Relaxed structures from a DFT study of gaseous NiH(dmap); name: (1-dimethylamino-2-propoxo)hydridonickel

They can include metastable forms and fragments. An ion may have rearranged or come apart. Learned potentials proposed many of the starting structures.

The neutral form of NiH(dmap) (5 C, 13 H, 1 N, 1 Ni and 1 O atoms, triplet), relaxed in ωB97X-D3(BJ):
21
pbc="F F F"
Ni 0.825 1.939 0.273
H 1.992 2.426 1.188
O -0.923 1.788 -0.183
C -1.432 0.483 -0.225
C -2.538 0.365 -1.269
C -0.285 -0.491 -0.532
N 0.901 -0.141 0.28
C 0.743 -0.552 1.682
C 2.135 -0.7 -0.277
H -1.868 0.22 0.762
H -2.148 0.631 -2.265
H -3.353 1.062 -1.025
H -2.951 -0.657 -1.309
H -0.003 -0.365 -1.589
H -0.571 -1.548 -0.374
H 1.608 -0.2 2.259
H 0.663 -1.652 1.766
H -0.161 -0.094 2.105
H 2.99 -0.357 0.322
H 2.113 -1.806 -0.278
H 2.266 -0.349 -1.311

The cation of NiH(dmap) (5 C, 13 H, 1 N, 1 Ni and 1 O atoms, charge +1, doublet), relaxed in ωB97X-D3(BJ):
21
pbc="F F F"
Ni 0.792 1.811 0.196
H 2.018 1.901 0.991
O -0.915 1.748 -0.137
C -1.463 0.434 -0.22
C -2.552 0.383 -1.281
C -0.288 -0.489 -0.524
N 0.898 -0.055 0.304
C 0.742 -0.482 1.723
C 2.155 -0.609 -0.265
H -1.907 0.199 0.764
H -2.149 0.659 -2.267
H -3.358 1.083 -1.022
H -2.978 -0.63 -1.341
H -0.001 -0.374 -1.58
H -0.488 -1.555 -0.329
H 1.62 -0.163 2.297
H 0.656 -1.579 1.751
H -0.159 -0.031 2.155
H 3.001 -0.332 0.375
H 2.068 -1.705 -0.313
H 2.31 -0.214 -1.278

The anion of NiH(dmap) (5 C, 13 H, 1 N, 1 Ni and 1 O atoms, charge -1, doublet), relaxed in ωB97X-D3(BJ):
21
pbc="F F F"
Ni 0.893 2.011 0.365
H 2.329 2.529 0.804
O -0.985 1.815 -0.173
C -1.432 0.524 -0.219
C -2.545 0.336 -1.264
C -0.276 -0.448 -0.535
N 0.883 -0.172 0.316
C 0.682 -0.594 1.694
C 2.117 -0.716 -0.221
H -1.877 0.191 0.761
H -2.166 0.614 -2.263
H -3.384 1.009 -1.026
H -2.925 -0.703 -1.299
H 0.036 -0.263 -1.576
H -0.588 -1.516 -0.448
H 1.543 -0.272 2.298
H 0.567 -1.699 1.775
H -0.215 -0.11 2.103
H 2.96 -0.39 0.407
H 2.1 -1.83 -0.268
H 2.283 -0.317 -1.232
